Relaxed structures: Pnma Co2Si(001) on Fd-3m C(110)

1 cell of Co2Si(001) on 2 of C(110), with [010] along [001]; the film is strained by +4.9% and −2.8% in the plane and −0.1% along its normal. The learned potential PET-MAD placed the film on the substrate, for up to three pairs of terminations. DFT then relaxed up to 6 Å on each side of the interface, with the rest of the substrate held and the rest of the film rigid, and the same atoms of each slab alone.

The interface (44 C, 16 Co, 4 H and 8 Si atoms), relaxed in r2SCAN+rVV10:
72
Lattice="0 3.5588 0 -5.0329 0 0 0 0 40.96" pbc="T T F"
H -2.518 1.197 6.76
H -0.001 1.197 6.76
H -3.775 3.25 6.76
H -1.259 3.25 6.76
C -2.517 1.797 7.671
C 0 1.797 7.671
C -3.775 2.65 7.672
C -1.258 2.65 7.672
C -3.775 0.003 8.9
C -1.259 0.003 8.9
C -2.517 0.886 8.9
C 0 0.886 8.9
C -2.516 1.778 10.156
C 0 1.778 10.156
C -3.775 2.669 10.156
C -1.259 2.669 10.156
C -3.775 0 11.41
C -1.258 0 11.41
C -2.517 0.89 11.41
C 0 0.89 11.41
C -2.517 1.779 12.668
C 0 1.779 12.668
C -3.775 2.669 12.668
C -1.258 2.669 12.668
C -3.775 0 13.927
C -1.258 0 13.927
C -2.517 0.89 13.927
C 0 0.89 13.927
C -2.517 1.779 15.185
C 0 1.779 15.185
C -3.775 2.669 15.185
C -1.258 2.669 15.185
C -3.775 0 16.443
C -1.258 0 16.443
C -2.517 0.89 16.443
C 0 0.89 16.443
C -2.517 1.781 17.696
C -0.002 1.783 17.712
C -3.778 2.668 17.699
C -1.255 2.668 17.704
C -2.522 0.882 18.944
C -3.772 0.004 18.952
C -1.258 0.008 18.971
C -0.001 0.884 18.983
C -2.508 1.767 20.193
C -1.286 2.633 20.209
C -3.751 2.682 20.204
C -5.029 1.826 20.263
Co -2.283 0.312 21.536
Si -4.443 0.36 21.784
Co -0.745 2.066 22.395
Co -3.295 2.05 23.083
Si -2.037 0.275 23.753
Co -4.788 0.268 24.016
Co -1.378 2.05 24.919
Si -4.134 2.047 25.237
Co -2.861 0.27 25.975
Co -0.341 0.27 26.45
Si -1.604 2.049 27.195
Co -3.916 2.052 27.498
Co -2.231 0.267 28.399
Si -4.54 0.27 28.702
Co -0.754 2.05 29.433
Co -3.267 2.05 29.9
Si -2.05 0.27 30.676
Co -4.767 0.271 30.975
Co -1.397 2.05 31.823
Si -4.053 2.051 32.094
Co -2.833 0.271 32.975
Co -0.353 0.27 33.354
Si -1.686 2.051 34.096
Co -4.061 2.048 34.278

The strained slab of Pnma Co2Si(001) alone (16 Co and 8 Si atoms), relaxed in r2SCAN+rVV10:
24
Lattice="0 3.5588 0 -5.0329 0 0 0 0 25.92" pbc="T T F"
Co -2.265 0.295 6.582
Si -4.652 0.295 6.767
Co -0.895 2.074 7.559
Co -3.461 2.074 7.866
Si -2.205 0.295 8.776
Co -4.861 0.295 9.058
Co -1.477 2.074 9.939
Si -4.192 2.074 10.213
Co -2.964 0.295 10.992
Co -0.442 0.295 11.47
Si -1.709 2.073 12.208
Co -4.02 2.076 12.511
Co -2.335 0.291 13.412
Si -4.645 0.293 13.715
Co -0.858 2.074 14.446
Co -3.371 2.074 14.913
Si -2.154 0.294 15.688
Co -4.872 0.295 15.988
Co -1.502 2.074 16.835
Si -4.157 2.075 17.106
Co -2.938 0.295 17.987
Co -0.457 0.294 18.366
Si -1.79 2.074 19.109
Co -4.165 2.071 19.291
